Relaxed structures: P-3m1 Ti2O(0001) on F-43m AlSb(111)B

9 cells of Ti2O(0001) on 4 of AlSb(111)B, with [2-1-10] along [10-1]; the film is strained by −1.4% and −1.4% in the plane and +1.1% along its normal. The learned potential PET-MAD placed the film on the substrate, for up to three pairs of terminations. DFT then relaxed up to 6 Å on each side of the interface, with the rest of the substrate held and the rest of the film rigid, and the same atoms of each slab alone.

The interface (28 Al, 27 O, 28 Sb and 54 Ti atoms), relaxed in r2SCAN+rVV10:
137
Lattice="8.7189 0 0 4.3594 7.5508 0 0 0 51.84" pbc="T T F"
Sb 10.894 6.284 6.578
Al 10.907 4.047 8.279
Al 8.963 7.416 8.276
Al 12.833 7.406 8.264
Sb 2.177 1.253 8.8
Al 6.552 3.776 9.205
Sb 6.549 1.225 9.5
Sb 4.342 5.051 9.501
Sb 8.759 5.056 9.5
Al 2.178 1.259 11.764
Al 6.54 1.268 12.136
Al 4.369 5.029 12.137
Al 8.71 5.028 12.137
Sb 4.359 2.517 12.916
Sb 8.719 2.517 12.916
Sb 6.539 6.292 12.916
Sb 10.899 6.292 12.916
Al 4.359 2.517 15.586
Al 8.719 2.517 15.586
Al 6.539 6.292 15.586
Al 10.899 6.292 15.586
Sb 0 0 16.476
Sb 4.359 0 16.476
Sb 2.18 3.775 16.476
Sb 6.539 3.775 16.476
Al 0 0 19.145
Al 4.359 0 19.145
Al 2.18 3.775 19.145
Al 6.539 3.775 19.145
Sb 2.18 1.258 20.035
Sb 6.539 1.258 20.035
Sb 4.359 5.034 20.035
Sb 8.719 5.034 20.035
Al 2.18 1.258 22.705
Al 6.539 1.258 22.705
Al 4.359 5.034 22.705
Al 8.719 5.034 22.705
Sb 4.359 2.517 23.595
Sb 8.719 2.517 23.595
Sb 6.539 6.292 23.595
Sb 10.899 6.292 23.595
Al 4.267 2.465 26.228
Al 8.792 2.475 26.229
Al 6.539 6.379 26.229
Al 10.902 6.296 26.394
Sb 6.527 3.77 26.721
Sb 0.054 0.032 27.287
Sb 4.309 0.023 27.283
Sb 2.173 3.722 27.283
Al 6.545 3.78 29.272
Al 0.603 0.349 29.987
Al 3.766 0.346 29.988
Al 2.182 3.089 29.988
Sb 6.545 1.284 30.167
Sb 4.383 5.027 30.167
Sb 8.708 5.028 30.168
Ti 10.894 6.29 32.002
Ti 2.173 1.255 32.077
Ti 6.539 3.776 32.179
Ti 4.966 1.23 32.427
Ti 8.114 1.223 32.428
Ti 3.548 3.686 32.427
Ti 9.537 3.686 32.428
Ti 5.116 6.416 32.428
Ti 7.96 6.417 32.428
Ti 6.539 0.379 34.499
Ti 3.597 5.475 34.498
Ti 9.481 5.475 34.498
Ti 0.768 0.444 34.626
Ti 3.594 0.444 34.621
Ti 2.181 2.892 34.621
Ti 5.1 2.945 34.557
Ti 7.979 2.944 34.555
Ti 6.539 5.439 34.555
O 3.663 2.115 35.921
O 6.54 2.088 35.884
O 9.419 2.117 35.921
O 5.078 4.62 35.884
O 8.002 4.62 35.885
O 10.901 4.626 35.877
O 6.543 7.099 35.921
O 9.456 7.128 35.877
O 12.344 7.127 35.878
Ti 2.183 1.261 37.212
Ti 5.094 1.259 37.21
Ti 7.989 1.26 37.21
Ti 3.637 3.783 37.21
Ti 6.54 3.776 37.206
Ti 9.444 3.783 37.209
Ti 5.085 6.289 37.209
Ti 7.998 6.288 37.209
Ti 10.901 6.294 37.209
Ti 0.727 0.42 39.433
Ti 3.633 0.42 39.433
Ti 6.539 0.42 39.433
Ti 2.18 2.937 39.433
Ti 5.086 2.937 39.433
Ti 7.992 2.937 39.433
Ti 3.633 5.454 39.433
Ti 6.539 5.454 39.433
Ti 9.445 5.454 39.433
O 3.633 2.098 40.751
O 6.539 2.098 40.751
O 9.445 2.098 40.751
O 5.086 4.615 40.751
O 7.992 4.615 40.751
O 10.898 4.615 40.751
O 6.539 7.132 40.751
O 9.445 7.132 40.751
O 12.352 7.132 40.751
Ti 2.18 1.26 42.036
Ti 5.086 1.26 42.036
Ti 7.992 1.26 42.036
Ti 3.633 3.777 42.036
Ti 6.539 3.777 42.036
Ti 9.446 3.777 42.036
Ti 5.086 6.294 42.036
Ti 7.992 6.294 42.036
Ti 10.899 6.294 42.036
Ti 0.725 0.417 44.389
Ti 3.631 0.417 44.389
Ti 6.538 0.417 44.389
Ti 2.178 2.934 44.389
Ti 5.084 2.934 44.389
Ti 7.991 2.934 44.389
Ti 3.631 5.451 44.389
Ti 6.538 5.451 44.389
Ti 9.444 5.451 44.389
O 3.631 2.095 45.294
O 6.537 2.095 45.294
O 9.443 2.095 45.294
O 5.084 4.612 45.294
O 7.99 4.612 45.294
O 10.897 4.612 45.294
O 6.537 7.129 45.294
O 9.444 7.129 45.294
O 12.35 7.129 45.294

The strained slab of P-3m1 Ti2O(0001) alone (27 O and 54 Ti atoms), relaxed in r2SCAN+rVV10:
81
Lattice="8.7189 0 0 4.3594 7.5508 0 0 0 26.88" pbc="T T F"
Ti 2.168 1.247 6.985
Ti 5.074 1.247 6.985
Ti 7.98 1.247 6.985
Ti 3.621 3.764 6.985
Ti 6.527 3.764 6.985
Ti 9.434 3.764 6.985
Ti 5.074 6.281 6.985
Ti 7.981 6.281 6.985
Ti 10.887 6.281 6.985
Ti 0.727 0.415 9.184
Ti 3.633 0.415 9.184
Ti 6.54 0.415 9.184
Ti 2.18 2.932 9.184
Ti 5.086 2.932 9.184
Ti 7.993 2.932 9.184
Ti 3.633 5.449 9.184
Ti 6.54 5.449 9.184
Ti 9.446 5.449 9.184
O 3.634 2.094 10.508
O 6.54 2.094 10.508
O 9.447 2.094 10.508
O 5.087 4.611 10.508
O 7.993 4.611 10.508
O 10.9 4.611 10.508
O 6.54 7.128 10.508
O 9.447 7.128 10.508
O 12.353 7.128 10.508
Ti 2.183 1.256 11.831
Ti 5.089 1.256 11.831
Ti 7.996 1.256 11.831
Ti 3.636 3.773 11.831
Ti 6.543 3.773 11.831
Ti 9.449 3.773 11.831
Ti 5.089 6.29 11.831
Ti 7.996 6.29 11.831
Ti 10.902 6.29 11.831
Ti 0.723 0.412 14.054
Ti 3.63 0.412 14.054
Ti 6.536 0.412 14.054
Ti 2.176 2.929 14.054
Ti 5.083 2.929 14.054
Ti 7.989 2.929 14.054
Ti 3.63 5.446 14.054
Ti 6.536 5.446 14.054
Ti 9.442 5.446 14.054
O 3.63 2.091 15.372
O 6.536 2.091 15.372
O 9.442 2.091 15.372
O 5.083 4.607 15.372
O 7.989 4.607 15.372
O 10.895 4.607 15.372
O 6.536 7.124 15.372
O 9.442 7.124 15.372
O 12.348 7.124 15.372
Ti 2.177 1.253 16.658
Ti 5.083 1.253 16.658
Ti 7.989 1.253 16.658
Ti 3.63 3.77 16.658
Ti 6.536 3.77 16.658
Ti 9.442 3.77 16.658
Ti 5.083 6.287 16.658
Ti 7.989 6.287 16.658
Ti 10.896 6.287 16.658
Ti 0.722 0.41 19.011
Ti 3.628 0.41 19.011
Ti 6.534 0.41 19.011
Ti 2.175 2.927 19.011
Ti 5.081 2.927 19.011
Ti 7.987 2.927 19.011
Ti 3.628 5.444 19.011
Ti 6.534 5.444 19.011
Ti 9.441 5.444 19.011
O 3.628 2.088 19.915
O 6.534 2.088 19.915
O 9.44 2.088 19.915
O 5.081 4.605 19.915
O 7.987 4.605 19.915
O 10.893 4.605 19.915
O 6.534 7.122 19.915
O 9.44 7.122 19.915
O 12.347 7.122 19.915

The interface (28 Al, 27 O, 28 Sb and 54 Ti atoms), relaxed in r2SCAN+rVV10:
137
Lattice="8.7189 0 0 4.3594 7.5508 0 0 0 50.4" pbc="T T F"
Sb 2.45 3.615 6.649
Sb 4.366 0.295 6.65
Al 8.725 2.696 6.693
Sb 6.287 3.62 6.651
Al 6.704 6.192 6.69
Al 10.739 6.187 6.697
Sb 4.363 7.543 6.784
Al 4.37 0.004 9.337
Al 2.187 3.78 9.335
Al 6.548 3.781 9.335
Al 0.009 0.005 9.492
Sb 2.207 1.273 10.3
Sb 6.532 1.274 10.3
Sb 4.367 5.019 10.299
Sb 8.728 5.04 10.277
Al 2.18 1.258 12.954
Al 6.539 1.258 12.954
Al 4.359 5.034 12.954
Al 8.719 5.034 12.954
Sb 4.359 2.517 13.844
Sb 8.719 2.517 13.844
Sb 6.539 6.292 13.844
Sb 10.899 6.292 13.844
Al 4.359 2.517 16.514
Al 8.719 2.517 16.514
Al 6.539 6.292 16.514
Al 10.899 6.292 16.514
Sb 0 0 17.404
Sb 4.359 0 17.404
Sb 2.18 3.775 17.404
Sb 6.539 3.775 17.404
Al 0 0 20.073
Al 4.359 0 20.073
Al 2.18 3.775 20.073
Al 6.539 3.775 20.073
Sb 2.18 1.258 20.963
Sb 6.539 1.258 20.963
Sb 4.359 5.034 20.963
Sb 8.719 5.034 20.963
Al 2.18 1.258 23.633
Al 6.539 1.258 23.633
Al 4.359 5.034 23.633
Al 8.719 5.034 23.633
Sb 4.343 2.508 24.424
Sb 8.756 2.496 24.536
Sb 6.54 6.334 24.535
Sb 10.882 6.283 24.594
Sb 5.923 3.417 26.719
Al 8.5 2.423 27.219
Al 6.349 6.145 27.218
Al 10.7 6.175 27.273
Sb 12.906 7.449 28.309
Sb 10.701 3.673 28.456
Sb 8.532 7.423 28.456
Al 4.68 2.699 28.898
Al 7.499 4.328 28.879
Ti 10.52 6.07 30.408
Ti 1.812 1.042 30.669
Ti 7.512 1.108 30.787
Ti 4.72 5.943 30.786
Ti 4.748 0.965 30.986
Ti 3.214 3.623 30.986
Ti 6.159 3.551 31.047
Ti 9.03 3.619 30.959
Ti 7.654 6.004 30.96
Ti 11.914 6.874 32.932
Ti 3.223 1.856 33.049
Ti 9.057 1.853 33
Ti 6.138 6.911 33.001
Ti 6.151 1.859 33.141
Ti 4.69 4.391 33.14
Ti 10.481 4.432 33.082
Ti 9.083 6.853 33.083
Ti 7.593 4.379 33.195
O 0.32 0.18 34.35
O 3.227 0.187 34.391
O 6.16 0.168 34.394
O 1.78 2.694 34.391
O 4.667 2.689 34.431
O 7.62 2.674 34.425
O 3.23 5.244 34.393
O 9.054 5.223 34.44
O 6.13 5.255 34.425
Ti 1.778 1.022 35.713
Ti 4.682 1.02 35.719
Ti 7.601 1.013 35.715
Ti 3.229 3.538 35.719
Ti 6.136 3.538 35.722
Ti 9.052 3.527 35.725
Ti 4.682 6.068 35.715
Ti 7.585 6.068 35.725
Ti 10.503 6.059 35.726
Ti 3.237 1.864 37.944
Ti 6.143 1.864 37.944
Ti 9.05 1.864 37.944
Ti 4.69 4.381 37.944
Ti 7.596 4.381 37.944
Ti 10.503 4.381 37.944
Ti 6.143 6.898 37.944
Ti 9.05 6.898 37.944
Ti 11.956 6.898 37.944
O 0.331 0.186 39.262
O 3.237 0.186 39.262
O 6.143 0.186 39.262
O 1.784 2.703 39.262
O 4.69 2.703 39.262
O 7.596 2.703 39.262
O 3.237 5.22 39.262
O 6.143 5.22 39.262
O 9.05 5.22 39.262
Ti 1.784 1.024 40.548
Ti 4.69 1.024 40.548
Ti 7.597 1.024 40.548
Ti 3.237 3.541 40.548
Ti 6.144 3.541 40.548
Ti 9.05 3.541 40.548
Ti 4.69 6.058 40.548
Ti 7.597 6.058 40.548
Ti 10.503 6.058 40.548
Ti 3.236 1.867 42.901
Ti 6.142 1.867 42.901
Ti 9.048 1.867 42.901
Ti 4.689 4.384 42.901
Ti 7.595 4.384 42.901
Ti 10.501 4.384 42.901
Ti 6.142 6.901 42.901
Ti 9.048 6.901 42.901
Ti 11.954 6.901 42.901
O 0.329 0.189 43.806
O 3.235 0.189 43.806
O 6.141 0.189 43.806
O 1.782 2.705 43.806
O 4.688 2.705 43.806
O 7.595 2.705 43.806
O 3.235 5.222 43.806
O 6.141 5.222 43.806
O 9.048 5.222 43.806
